Relaxed structures: P43212 SiO2(001) on P42/mnm SnO2(110)

2 cells of SiO2(001) on 5 of SnO2(110), with [100] along [1-11]; the film is strained by −0.1% and −4.7% in the plane and +2.2% along its normal. The learned potential PET-MAD placed the film on the substrate, for up to three pairs of terminations. DFT then relaxed up to 6 Å on each side of the interface, with the rest of the substrate held and the rest of the film rigid, and the same atoms of each slab alone.

The interface (228 O, 54 Si and 60 Sn atoms), relaxed in r2SCAN+rVV10:
342
Lattice="3.2048 6.7203 0 -12.8193 6.7203 0 0 0 53.76" pbc="T T F"
O -0.001 0 6.887
O -9.616 6.721 6.887
O -6.411 6.721 6.887
O -3.206 6.721 6.887
O -0.001 6.721 6.887
O -1.602 2.111 8.06
O -8.013 4.6 8.058
O -4.808 4.6 8.058
O -1.603 4.6 8.058
O 1.602 4.6 8.058
Sn -11.217 6.716 8.053
Sn -8.012 6.716 8.053
Sn -4.808 6.716 8.053
Sn -1.603 6.716 8.053
Sn 1.602 6.716 8.053
O -11.217 8.831 8.06
O -8.012 8.831 8.06
O -4.807 8.831 8.06
O -1.602 8.831 8.06
O -8.013 11.32 8.058
Sn -3.206 3.356 8.323
Sn -0.001 3.356 8.323
Sn -9.616 10.076 8.323
Sn -6.411 10.076 8.323
Sn -3.206 10.076 8.323
O -9.613 6.716 9.5
O -6.408 6.716 9.5
O -3.203 6.716 9.5
O 0.001 6.716 9.5
O -9.613 13.437 9.5
O -3.205 3.359 10.316
O -0.001 3.359 10.316
O -9.615 10.08 10.316
O -6.41 10.08 10.316
O -3.205 10.08 10.316
Sn -9.615 6.718 11.547
Sn -6.41 6.718 11.547
Sn -3.205 6.718 11.547
Sn 0 6.718 11.547
Sn 3.205 6.718 11.547
O -1.602 1.313 11.594
Sn -4.808 3.358 11.636
Sn -1.603 3.358 11.636
Sn 1.602 3.358 11.636
O -8.012 5.403 11.595
O -4.807 5.403 11.595
O -1.603 5.403 11.595
O 1.602 5.403 11.595
O -11.217 8.033 11.594
O -8.012 8.033 11.594
O -4.807 8.033 11.594
O -1.602 8.033 11.594
Sn -8.012 10.078 11.636
Sn -4.808 10.078 11.636
O -8.012 12.123 11.595
O -6.41 3.36 12.893
O -3.205 3.36 12.893
O 0 3.36 12.893
O -9.614 10.08 12.893
O -6.41 10.08 12.893
O 0 0 13.641
O -9.614 6.72 13.641
O -6.41 6.72 13.641
O -3.205 6.72 13.641
O 0 6.72 13.641
O -1.602 2.054 14.947
Sn -6.41 3.36 14.947
Sn -3.205 3.36 14.947
Sn 0 3.36 14.947
O -8.012 4.666 14.947
O -4.807 4.666 14.947
O -1.602 4.666 14.947
O 1.602 4.666 14.947
Sn -11.217 6.72 14.947
Sn -8.012 6.72 14.947
Sn -4.807 6.72 14.947
Sn -1.602 6.72 14.947
Sn 1.602 6.72 14.947
O -11.217 8.774 14.947
O -8.012 8.774 14.947
O -4.807 8.774 14.947
O -1.602 8.774 14.947
Sn -9.614 10.08 14.947
Sn -6.41 10.08 14.947
O -8.012 11.386 14.947
O 0 0 16.253
O -9.614 6.72 16.253
O -6.41 6.72 16.253
O -3.205 6.72 16.253
O 0 6.72 16.253
O -6.41 3.36 17.001
O -3.205 3.36 17.001
O 0 3.36 17.001
O -9.614 10.08 17.001
O -6.41 10.08 17.001
Sn 0 0 18.307
O -1.602 1.306 18.307
Sn -4.807 3.36 18.307
Sn -1.602 3.36 18.307
Sn 1.602 3.36 18.307
O -8.012 5.414 18.307
O -4.807 5.414 18.307
O -1.602 5.414 18.307
O 1.602 5.414 18.307
Sn -9.614 6.72 18.307
Sn -6.41 6.72 18.307
Sn -3.205 6.72 18.307
Sn 0 6.72 18.307
O -11.217 8.026 18.307
O -8.012 8.026 18.307
O -4.807 8.026 18.307
O -1.602 8.026 18.307
Sn -8.012 10.08 18.307
Sn -4.807 10.08 18.307
O -8.012 12.135 18.307
O -6.41 3.36 19.613
O -3.205 3.36 19.613
O 0 3.36 19.613
O -9.614 10.08 19.613
O -6.41 10.08 19.613
O 0 0 20.361
O -9.614 6.72 20.361
O -6.41 6.72 20.361
O -3.205 6.72 20.361
O 0 6.72 20.361
Sn -11.21 6.718 21.629
Sn -4.817 6.74 21.616
O -8.002 8.768 21.602
O -8.019 11.395 21.619
O -1.616 2.058 21.675
Sn 0 3.346 21.691
Sn -6.406 3.366 21.677
Sn -3.202 3.362 21.682
O -7.992 4.678 21.691
O -4.8 4.672 21.712
O -1.597 4.665 21.697
O 1.583 4.667 21.698
Sn -8.011 6.734 21.686
Sn -1.576 6.72 21.664
Sn 1.576 6.717 21.666
O -11.227 8.777 21.652
O -4.792 8.788 21.655
O -1.598 8.777 21.683
Sn -9.607 10.073 21.66
Sn -6.417 10.092 21.664
O -0.02 0.074 22.892
O -3.206 6.744 22.909
O -9.627 6.741 22.953
O -6.362 6.756 22.977
O -0.017 6.74 23.056
O -9.573 10.025 23.669
O -6.442 10.041 23.677
O -3.187 3.32 23.766
O 0 3.325 23.798
O -3.185 10.028 23.773
O -8.082 12.126 24.782
O -7.964 5.457 24.929
Sn -3.201 6.718 24.873
Sn -9.602 13.429 24.866
Sn -4.787 3.363 25.041
O -1.682 5.382 24.986
O 1.658 5.44 25.017
Sn -9.636 6.673 25.012
Sn -6.42 6.81 25.03
O -11.267 8.001 25.042
O -8.062 8.006 25.018
Sn -11.098 10.053 25.005
Sn -4.893 10.137 25.008
Sn -1.568 3.323 25.131
O -4.714 8.035 25.098
O -1.579 1.26 25.166
O -4.774 5.457 25.167
Sn -0.012 6.618 25.218
Sn -8.016 10.078 25.175
O -1.631 7.979 25.267
O -6.467 3.693 26.333
O -9.634 10.117 26.331
O -6.376 10.06 26.301
O -3.208 3.303 26.369
O 0.225 3.63 26.414
O -9.951 6.198 26.898
O -6.404 7.093 27.072
O -0.217 6.005 27.192
O -1.765 2.024 27.751
Si 0.449 4.638 27.801
Si -6.194 3.601 27.934
O -12.017 7.653 27.873
O -4.879 2.743 27.973
Si -3.213 2.802 28.146
Si -10.62 6.806 28.188
Si -6.028 6.635 28.485
Si -0.38 1.854 28.584
O -4.209 9.571 28.628
O -2.923 4.339 28.685
O -6.033 5.068 28.727
O 1.691 5.314 28.683
O -9.49 7.818 28.753
O 0.075 3.411 28.865
O -7.627 12.336 29.307
O -3.427 1.898 29.57
O -5.579 7.654 29.608
O -2.118 6.55 29.791
O -0.735 0.941 29.879
O -8.579 9.929 29.881
Si -4.963 9.17 29.982
Si -2.71 5.066 30.099
Si 1.761 6.203 30.056
Si -9.17 8.473 30.163
O -6.068 10.285 30.288
Si -7.507 11.054 30.282
Si -0.892 7.45 30.419
O 0.29 6.381 30.72
O -4.095 5.19 30.934
O -1.76 4.153 30.999
O -8.134 7.498 30.95
O -10.523 8.509 31.001
O -3.941 9.062 31.22
O -10.17 12.193 31.182
O -1.538 8.086 31.78
O -7.789 11.516 31.819
O 0.147 2.707 31.895
O -6.278 6.019 31.869
Si -1.124 3.55 32.319
Si -4.973 5.182 32.282
Si -7.532 6.899 32.315
Si -11.422 8.552 32.315
Si -2.748 8.99 32.342
Si -9.089 12.33 32.364
O -5.405 3.722 32.819
O -11.815 7.082 32.819
O -2.136 2.583 33.111
O -8.546 5.943 33.111
O -0.672 4.756 33.261
O -7.082 8.116 33.261
O -4.231 5.868 33.526
O -10.64 9.228 33.526
O -3.355 8.327 33.678
O -9.765 11.687 33.678
O 0.246 7.029 34
O -6.164 10.39 34
Si -2.418 1.747 34.449
Si -8.828 5.107 34.449
Si -0.643 5.787 34.487
Si -3.499 6.936 34.47
Si -7.053 9.147 34.487
Si -9.908 10.296 34.47
O -2.095 6.311 34.882
O -8.505 9.671 34.882
O -1.105 1.542 35.34
O -3.487 2.54 35.34
O -7.514 4.902 35.34
O -9.896 5.9 35.34
O -0.089 5.131 35.843
O -6.499 8.492 35.843
O -4.253 7.196 35.85
O -10.663 10.556 35.85
O -5.392 3.911 36.267
O -11.802 7.271 36.267
Si -0.255 1.413 36.692
Si -4.124 3.058 36.708
Si 0.879 4.215 36.735
Si -6.664 4.773 36.692
Si -10.533 6.418 36.708
Si -5.531 7.575 36.735
O 0.144 2.876 37.207
O -6.266 6.236 37.207
O -3.099 4.004 37.507
O -9.509 7.364 37.507
O -1.37 8.555 37.649
O -7.78 11.915 37.649
O -0.995 0.711 37.923
O -7.405 4.071 37.923
O 1.317 4.979 38.073
O -5.093 8.339 38.073
O -2.292 6.288 38.401
O -8.701 9.648 38.401
Si -2.822 4.845 38.844
Si -9.232 8.205 38.844
Si 1.46 6.372 38.863
Si -1.397 7.53 38.88
Si -4.95 9.732 38.863
Si -7.807 10.891 38.88
O 0.058 7.007 39.265
O -6.351 10.367 39.265
O -1.752 4.057 39.736
O -4.143 5.035 39.73
O -8.162 7.417 39.736
O -10.552 8.395 39.73
O -1.949 8.197 40.231
O -8.358 11.557 40.231
O 2.201 6.11 40.252
O -4.209 9.47 40.252
O 0.165 2.698 40.663
O -6.245 6.058 40.663
Si -5 5.104 41.046
Si -11.409 8.464 41.046
Si -0.998 3.753 41.137
Si -7.407 7.113 41.137
Si -2.953 9.061 41.13
Si -9.363 12.421 41.13
O -5.489 3.699 41.66
O -11.899 7.059 41.66
O -0.315 5.06 41.887
O -6.725 8.42 41.887
O -3.853 5.574 42.063
O -10.263 8.934 42.063
O -2.077 3.16 42.199
O -8.487 6.52 42.199
O -3.425 8.186 42.404
O -9.835 11.546 42.404
O 0.508 7.476 42.815
O -5.902 10.836 42.815
Si -3.333 6.704 43.027
Si -9.743 10.064 43.027
Si -0.301 6.116 43.139
Si -6.711 9.476 43.139
Si -2.436 2.236 43.488
Si -8.846 5.596 43.488
O -1.869 6.37 43.575
O -8.278 9.73 43.575
O -4.594 6.649 44.134
O -11.004 10.009 44.134
O -3.811 2.61 44.26
O -10.22 5.97 44.26
O -1.011 2.377 44.38
O 0.496 5.552 44.431
O -7.42 5.737 44.38
O -5.914 8.913 44.431
Si 0.459 2.402 45.071
Si -5.951 5.763 45.071
Si 1.632 4.681 45.153
Si -4.778 8.041 45.153
O -3.326 8.675 45.196
O -9.736 12.035 45.196
O -5.416 4.312 45.336
O -11.826 7.673 45.336
Si -4.948 2.72 45.517
Si -11.358 6.08 45.517
O 0.74 3.645 46.126
O -5.67 7.005 46.126
O -1.217 8.939 46.862
O -7.627 12.299 46.862

The strained slab of P43212 SiO2(001) alone (108 O and 54 Si atoms), relaxed in r2SCAN+rVV10:
162
Lattice="3.2048 6.7203 0 -12.8193 6.7203 0 0 0 33.6" pbc="T T F"
O -10.212 5.78 6.754
O -4.781 3.322 7.147
O -3.348 7.593 7.224
O -2.133 2.063 7.432
O -12.36 7.352 7.501
Si -3.603 2.488 7.934
Si -10.877 6.522 7.901
Si -0.842 1.216 8.177
Si -5.33 4.26 8.397
O -5.148 5.846 8.434
Si -4.223 7.219 8.399
O -9.9 7.62 8.739
O -1.565 4.695 8.804
O -0.992 8.044 8.847
O 1.574 6.827 9.035
O -6.647 3.786 9.178
O -3.798 3.751 9.169
O -8.181 12.286 9.207
O -0.319 2.316 9.252
O -4.955 8.321 9.349
Si -0.469 3.832 9.596
O -8.463 9.647 9.685
O -2.857 6.529 9.75
O 0.943 4.474 9.919
Si -2.808 4.844 9.998
Si -9.236 8.268 10.022
Si -4.747 9.812 9.966
O -6.085 10.706 9.991
Si -7.71 11.025 10.062
Si -1.508 7.408 10.206
Si 1.185 6.021 10.341
O -0.301 6.535 10.839
O -8.206 7.36 10.937
O -1.592 3.976 10.962
O -10.438 8.58 11.064
O -3.864 4.943 11.237
O -2.009 8.362 11.38
O 2.266 6.073 11.509
O -4.301 9.593 11.524
O -8.188 11.429 11.609
O -6.214 6.056 11.884
O 0.177 2.65 11.977
Si -7.535 6.9 12.319
Si -4.966 5.171 12.366
Si -11.33 8.511 12.352
Si -3.012 9.158 12.388
Si -9.233 12.394 12.38
Si -1.058 3.487 12.463
O -5.403 3.721 12.877
O -11.813 7.081 12.877
O -2.134 2.583 13.169
O -8.544 5.943 13.169
O -0.67 4.755 13.319
O -7.08 8.116 13.319
O -4.229 5.867 13.584
O -10.638 9.227 13.584
O -3.353 8.327 13.737
O -9.762 11.687 13.737
O 0.248 7.029 14.059
O -6.162 10.389 14.059
Si -2.416 1.747 14.507
Si -8.826 5.107 14.507
Si -0.641 5.786 14.545
Si -3.497 6.936 14.528
Si -7.051 9.146 14.545
Si -9.906 10.296 14.528
O -2.093 6.311 14.94
O -8.503 9.671 14.94
O -1.103 1.541 15.398
O -3.485 2.539 15.398
O -7.512 4.901 15.398
O -9.894 5.9 15.398
O -0.087 5.131 15.901
O -4.251 7.195 15.909
O -6.497 8.491 15.901
O -10.661 10.555 15.909
O -5.39 3.911 16.325
O -11.8 7.271 16.325
Si -0.253 1.412 16.751
Si -4.122 3.058 16.766
Si 0.881 4.215 16.793
Si -6.662 4.773 16.751
Si -10.531 6.418 16.766
Si -5.529 7.575 16.793
O 0.146 2.875 17.265
O -6.264 6.236 17.265
O -3.097 4.003 17.566
O -9.507 7.363 17.566
O -1.368 8.555 17.707
O -7.778 11.915 17.707
O -0.993 0.71 17.982
O -7.403 4.07 17.982
O 1.319 4.979 18.131
O -5.091 8.339 18.131
O -2.289 6.288 18.46
O -8.699 9.648 18.46
Si -2.82 4.845 18.903
Si 1.462 6.371 18.922
Si -1.395 7.53 18.938
Si -9.23 8.205 18.903
Si -4.948 9.732 18.922
Si -7.805 10.89 18.938
O 0.06 7.007 19.324
O -6.349 10.367 19.324
O -1.75 4.056 19.794
O -4.141 5.035 19.788
O -8.16 7.417 19.794
O -10.55 8.395 19.788
O 2.203 6.109 20.31
O -1.946 8.197 20.29
O -4.207 9.47 20.31
O -8.356 11.557 20.29
O 0.167 2.697 20.722
O -6.243 6.057 20.722
Si -4.998 5.103 21.104
Si -11.407 8.463 21.104
Si -0.995 3.753 21.195
Si -7.405 7.113 21.195
Si -2.951 9.06 21.189
Si -9.361 12.421 21.189
O -5.487 3.699 21.719
O -11.896 7.059 21.719
O -0.313 5.059 21.945
O -6.723 8.419 21.945
O -3.851 5.573 22.121
O -10.261 8.934 22.121
O -2.075 3.159 22.257
O -8.485 6.52 22.257
O -3.423 8.185 22.462
O -9.833 11.546 22.462
O 0.51 7.475 22.874
O -5.9 10.835 22.874
Si -3.331 6.703 23.085
Si -9.741 10.063 23.085
Si -0.299 6.115 23.198
Si -6.709 9.475 23.198
Si -2.434 2.236 23.547
Si -8.844 5.596 23.547
O -1.867 6.369 23.633
O -8.276 9.729 23.633
O -4.592 6.649 24.192
O -11.002 10.009 24.192
O -3.809 2.609 24.318
O -10.218 5.969 24.318
O -1.009 2.377 24.439
O -7.418 5.737 24.439
O 0.498 5.552 24.489
O -5.912 8.912 24.489
Si 0.461 2.402 25.129
Si -5.949 5.762 25.129
Si 1.634 4.68 25.211
Si -4.776 8.04 25.211
O -3.324 8.674 25.254
O -9.734 12.035 25.254
O -5.414 4.312 25.394
O -11.824 7.672 25.394
Si -4.946 2.72 25.575
Si -11.356 6.08 25.575
O 0.742 3.644 26.185
O -5.668 7.004 26.185
O -1.215 8.938 26.921
O -7.625 12.299 26.921

The interface (228 O, 54 Si and 60 Sn atoms), relaxed in r2SCAN+rVV10:
342
Lattice="3.2048 6.7203 0 -12.8193 6.7203 0 0 0 53.76" pbc="T T F"
O -0.001 0 7.302
O -9.616 6.721 7.302
O -6.411 6.721 7.302
O -3.206 6.721 7.302
O -0.001 6.721 7.302
O -1.602 2.111 8.475
O -8.013 4.6 8.472
O -4.808 4.6 8.472
O -1.603 4.6 8.472
O 1.602 4.6 8.472
Sn -11.217 6.716 8.467
Sn -8.012 6.716 8.467
Sn -4.808 6.716 8.467
Sn -1.603 6.716 8.467
Sn 1.602 6.716 8.467
O -11.217 8.831 8.475
O -8.012 8.831 8.475
O -4.807 8.831 8.475
O -1.602 8.831 8.475
O -8.013 11.32 8.472
Sn -3.206 3.356 8.737
Sn -0.001 3.356 8.737
Sn -9.616 10.076 8.737
Sn -6.411 10.076 8.737
Sn -3.206 10.076 8.737
O -9.613 6.716 9.915
O -6.408 6.716 9.915
O -3.203 6.716 9.915
O 0.001 6.716 9.915
O -9.613 13.437 9.915
O -3.205 3.359 10.73
O -0.001 3.359 10.73
O -9.615 10.08 10.73
O -6.41 10.08 10.73
O -3.205 10.08 10.73
O -1.602 1.313 12.008
O -8.012 5.403 12.009
O -4.807 5.403 12.009
O -1.603 5.403 12.009
O 1.602 5.403 12.009
Sn -9.615 6.718 11.961
Sn -6.41 6.718 11.961
Sn -3.205 6.718 11.961
Sn 0 6.718 11.961
Sn 3.205 6.718 11.961
O -11.217 8.033 12.008
O -8.012 8.033 12.008
O -4.807 8.033 12.008
O -1.602 8.033 12.008
O -8.012 12.123 12.009
Sn -4.808 3.358 12.05
Sn -1.603 3.358 12.05
Sn 1.602 3.358 12.05
Sn -8.012 10.078 12.05
Sn -4.808 10.078 12.05
O -6.41 3.36 13.307
O -3.205 3.36 13.307
O 0 3.36 13.307
O -9.614 10.08 13.307
O -6.41 10.08 13.307
O 0 0 14.055
O -9.614 6.72 14.055
O -6.41 6.72 14.055
O -3.205 6.72 14.055
O 0 6.72 14.055
O -1.602 2.054 15.361
Sn -6.41 3.36 15.361
Sn -3.205 3.36 15.361
Sn 0 3.36 15.361
O -8.012 4.666 15.361
O -4.807 4.666 15.361
O -1.602 4.666 15.361
O 1.602 4.666 15.361
Sn -11.217 6.72 15.361
Sn -8.012 6.72 15.361
Sn -4.807 6.72 15.361
Sn -1.602 6.72 15.361
Sn 1.602 6.72 15.361
O -11.217 8.774 15.361
O -8.012 8.774 15.361
O -4.807 8.774 15.361
O -1.602 8.774 15.361
Sn -9.614 10.08 15.361
Sn -6.41 10.08 15.361
O -8.012 11.386 15.361
O 0 0 16.667
O -9.614 6.72 16.667
O -6.41 6.72 16.667
O -3.205 6.72 16.667
O 0 6.72 16.667
O -6.41 3.36 17.415
O -3.205 3.36 17.415
O 0 3.36 17.415
O -9.614 10.08 17.415
O -6.41 10.08 17.415
Sn 0 0 18.721
O -1.602 1.306 18.721
Sn -4.807 3.36 18.721
Sn -1.602 3.36 18.721
Sn 1.602 3.36 18.721
O -8.012 5.414 18.721
O -4.807 5.414 18.721
O -1.602 5.414 18.721
O 1.602 5.414 18.721
Sn -9.614 6.72 18.721
Sn -6.41 6.72 18.721
Sn -3.205 6.72 18.721
Sn 0 6.72 18.721
O -11.217 8.026 18.721
O -8.012 8.026 18.721
O -4.807 8.026 18.721
O -1.602 8.026 18.721
Sn -8.012 10.08 18.721
Sn -4.807 10.08 18.721
O -8.012 12.135 18.721
O -6.41 3.36 20.027
O -3.205 3.36 20.027
O 0 3.36 20.027
O -9.614 10.08 20.027
O -6.41 10.08 20.027
O 0 0 20.775
O -9.614 6.72 20.775
O -6.41 6.72 20.775
O -3.205 6.72 20.775
O 0 6.72 20.775
Sn -11.202 6.721 22.041
Sn -4.805 6.713 22.046
O -1.604 2.055 22.125
Sn -3.211 3.358 22.1
Sn 0.002 3.366 22.108
O -8.019 4.673 22.069
O -4.806 4.654 22.079
O -1.61 4.66 22.105
O 1.588 4.67 22.054
Sn -8.015 6.726 22.076
Sn -1.603 6.717 22.094
Sn 1.585 6.716 22.06
O -11.229 8.778 22.095
O -8.001 8.779 22.076
O -4.817 8.767 22.06
O -1.594 8.764 22.098
Sn -9.607 10.089 22.063
Sn -6.402 10.08 22.122
Sn -3.218 10.076 22.075
O -7.988 11.389 22.067
O -6.39 6.728 23.334
O -9.609 13.377 23.306
O -9.627 6.749 23.377
O -3.219 6.69 23.381
O -0.007 6.691 23.426
O -3.267 10.007 24.093
O -9.591 10.161 24.071
O -3.233 3.358 24.201
O 0.014 3.45 24.2
O -6.377 10.123 24.226
O -1.512 1.311 25.258
O -4.87 5.381 25.337
Sn -12.798 6.714 25.28
O -7.918 8.103 25.287
Sn -4.92 3.297 25.43
O -8.02 5.462 25.356
Sn -3.273 6.632 25.419
Sn -6.436 6.723 25.35
Sn -9.584 6.819 25.432
O -11.266 8.038 25.392
Sn -11.133 10.091 25.447
Sn -1.617 3.306 25.489
O 1.632 5.457 25.527
Sn 0.024 6.727 25.503
O -1.697 7.896 25.47
Sn -8.026 10.149 25.487
O -8.004 12.229 25.529
O -1.638 5.35 25.599
O -4.826 7.983 25.596
Sn -4.79 10.121 25.576
O -6.401 3.39 26.742
O -9.598 10.098 26.687
O -3.417 2.87 26.798
O 0.09 3.213 26.817
O -6.436 10.394 26.884
O -9.292 7.14 27.347
O 0.449 7.197 27.433
O -6.584 6.745 27.527
O -3.702 5.903 27.62
Si -0.502 8.361 28.027
O -1.161 4.773 28.205
Si -8.023 7.491 28.251
Si 0.058 3.714 28.404
Si -5.165 6.374 28.412
O -1.801 7.394 28.472
Si -2.299 5.853 28.627
O -7.662 9.024 28.589
Si -6.632 10.308 28.579
O 1.38 4.487 28.898
O -4.731 7.765 28.95
O -0.137 2.402 29.335
O -3.53 2.627 29.266
O -5.24 10.082 29.258
O -7.231 11.691 29.261
O -5.651 5.229 29.373
O -8.413 6.764 29.628
O 2.433 6.652 29.938
O -2.794 5.119 29.963
Si -9.873 6.233 30.17
O -11.066 7.366 30.168
Si -4.565 8.766 30.246
Si 0.218 1.148 30.349
Si 1.791 5.216 30.301
O -3.189 9.634 30.312
Si -3.285 3.651 30.505
Si -5.95 4.365 30.721
O 0.437 5.367 31.159
O -3.809 7.54 31.19
O -5.9 8.775 31.204
O -10.008 11.041 31.155
O -2.323 2.747 31.39
O -4.523 4.079 31.414
O -6.952 5.109 31.699
O -9.438 5.997 31.72
O -0.11 1.6 31.887
O -1.684 6.331 32.111
O -8.105 9.622 32.071
Si -0.443 5.434 32.523
Si -8.016 5.965 32.549
Si -3.019 7.158 32.495
Si -6.803 8.775 32.501
Si -9.359 10.485 32.525
Si -1.294 2.497 32.587
O -0.833 3.953 33.034
O -7.242 7.314 33.034
O -3.973 6.175 33.326
O -10.383 9.535 33.326
O -2.509 8.348 33.477
O -8.919 11.708 33.477
O 0.342 6.099 33.742
O -6.068 9.46 33.742
O -1.987 1.839 33.894
O -8.397 5.199 33.894
O -4.796 3.901 34.216
O -11.206 7.261 34.216
Si -4.255 5.339 34.664
Si 1.074 7.168 34.685
Si -10.665 8.699 34.664
Si -2.48 9.379 34.703
Si -5.335 10.528 34.685
Si -8.89 12.739 34.703
O 2.478 6.543 35.097
O -3.932 9.903 35.097
O 1.086 2.772 35.556
O -2.942 5.133 35.556
O -5.324 6.132 35.556
O -9.351 8.493 35.556
O 0.32 7.428 36.066
O -1.926 8.723 36.058
O -6.09 10.788 36.066
O -8.336 12.083 36.058
O -0.82 4.143 36.483
O -7.229 7.503 36.483
Si 0.449 3.29 36.923
Si -2.091 5.005 36.908
Si -5.961 6.65 36.923
Si -8.501 8.365 36.908
Si -0.958 7.807 36.951
Si -7.368 11.167 36.951
O -1.693 6.468 37.422
O -8.103 9.828 37.422
O 1.474 4.235 37.723
O -4.936 7.596 37.723
O -0.002 2.067 37.864
O -6.412 5.427 37.864
O -2.832 4.303 38.139
O -9.242 7.663 38.139
O -0.52 8.571 38.288
O -6.93 11.931 38.288
O 2.281 6.52 38.617
O -4.128 9.88 38.617
Si -0.029 1.042 39.096
Si -3.582 3.243 39.079
Si -6.439 4.402 39.096
Si 1.75 5.077 39.06
Si -9.992 6.604 39.079
Si -4.659 8.437 39.06
O -4.984 3.879 39.481
O -11.393 7.239 39.481
O 0.43 5.267 39.946
O -5.98 8.627 39.946
O -3.589 7.649 39.952
O -9.999 11.009 39.952
O -0.581 1.708 40.447
O -6.99 5.069 40.447
O -2.841 2.982 40.467
O -9.251 6.342 40.467
O -1.673 6.29 40.879
O -8.082 9.65 40.879
Si -0.409 5.377 41.285
Si -2.9 7.231 41.336
Si -6.819 8.737 41.285
Si -9.309 10.591 41.336
Si -1.577 2.593 41.358
Si -7.986 5.953 41.358
O -0.865 3.945 41.861
O -7.275 7.305 41.861
O -3.916 6.336 42.234
O -2.392 8.549 42.151
O -10.326 9.696 42.234
O -8.802 11.909 42.151
O 0.629 5.96 42.358
O -5.781 9.321 42.358
O -2.103 1.817 42.665
O -8.513 5.177 42.665
O -4.41 3.929 43.3
O -10.82 7.29 43.3
Si 1.134 7.094 43.378
Si -5.276 10.455 43.378
Si -2.331 9.48 43.494
Si -8.741 12.841 43.494
Si -4.032 5.478 43.604
Si -10.441 8.838 43.604
O 2.648 6.795 43.806
O -3.762 10.155 43.806
O -2.465 5.728 44.267
O -8.875 9.088 44.267
O 1.151 2.766 44.433
O -5.259 6.126 44.433
O 0.07 7.008 44.589
O -6.34 10.368 44.589
O -2.066 8.452 44.722
O -8.476 11.812 44.722
Si -1.472 7.018 45.043
Si -7.881 10.378 45.043
O -0.934 3.806 45.569
Si 0.677 3.797 45.569
O -7.344 7.166 45.569
Si -5.733 7.157 45.569
Si -2.232 4.772 45.894
Si -8.642 8.132 45.894
O -3.614 4.191 46.157
O -10.023 7.552 46.157
O 1.627 4.658 46.368
O -1.622 6.221 46.436
O -4.783 8.019 46.368
O -8.032 9.581 46.436
